Relaxed surfaces of Hf9AlSi4 (Fmmm)

Miller indices refer to the conventional cell with roughly a = 9.2 Å, b = 5.2 Å, c = 86.3 Å. A slab's termination, or an adsorbate's site, needn't be the most stable one. Unless it was free, the lattice is the bulk crystal's, which may come from another functional.

A (001) slab (4 Al, 36 Hf and 16 Si atoms), relaxed in r2SCAN with the first 43 atoms held:
56
Lattice="5.199 0 0 -2.5995 4.6152 0 0 0 56.762" pbc="T T F"
Hf 2.599 0 11.95
Hf 0 1.449 13.398
Hf 2.599 3.167 13.398
Hf 2.599 0 14.851
Si -1.3 2.308 15.715
Si 1.3 2.308 15.715
Hf 0 0 16.579
Hf 2.599 1.449 18.032
Hf 0 3.167 18.032
Hf 0 0 19.48
Si -1.3 2.308 20.356
Si 1.3 2.308 20.356
Hf 2.599 0 21.192
Hf 0 1.486 22.695
Hf 2.599 3.129 22.695
Hf 2.599 0 23.93
Si 0 0 25.35
Al -1.3 2.308 25.35
Al 1.3 2.308 25.35
Hf 2.599 0 26.771
Hf 0 1.487 28.006
Hf 2.599 3.129 28.006
Hf 2.599 0 29.508
Si -1.3 2.308 30.345
Si 1.3 2.308 30.345
Hf 0 0 31.223
Hf 2.599 1.45 32.67
Hf 0 3.166 32.67
Hf 0 0 34.122
Si -1.3 2.308 34.989
Si 1.3 2.308 34.989
Hf 2.599 0 35.854
Hf 0 1.448 37.306
Hf 2.599 3.167 37.306
Hf 2.599 0 38.758
Si -1.3 2.308 39.624
Si 1.3 2.308 39.624
Hf 0 0 40.49
Hf 2.599 1.45 41.942
Hf 0 3.166 41.942
Hf 0 0 43.389
Si -1.3 2.308 44.267
Si 1.3 2.308 44.267
Hf 0 0 7.419
Hf 2.599 1.472 8.769
Hf 0 3.144 8.769
Hf 0 0 10.228
Si -1.3 2.308 11.088
Si 1.3 2.308 11.088
Hf 2.599 0 45.128
Hf 0 1.473 46.563
Hf 2.599 3.142 46.563
Hf 2.599 0 48.099
Si 0 0 49.011
Al -1.3 2.308 49.182
Al 1.3 2.308 49.182
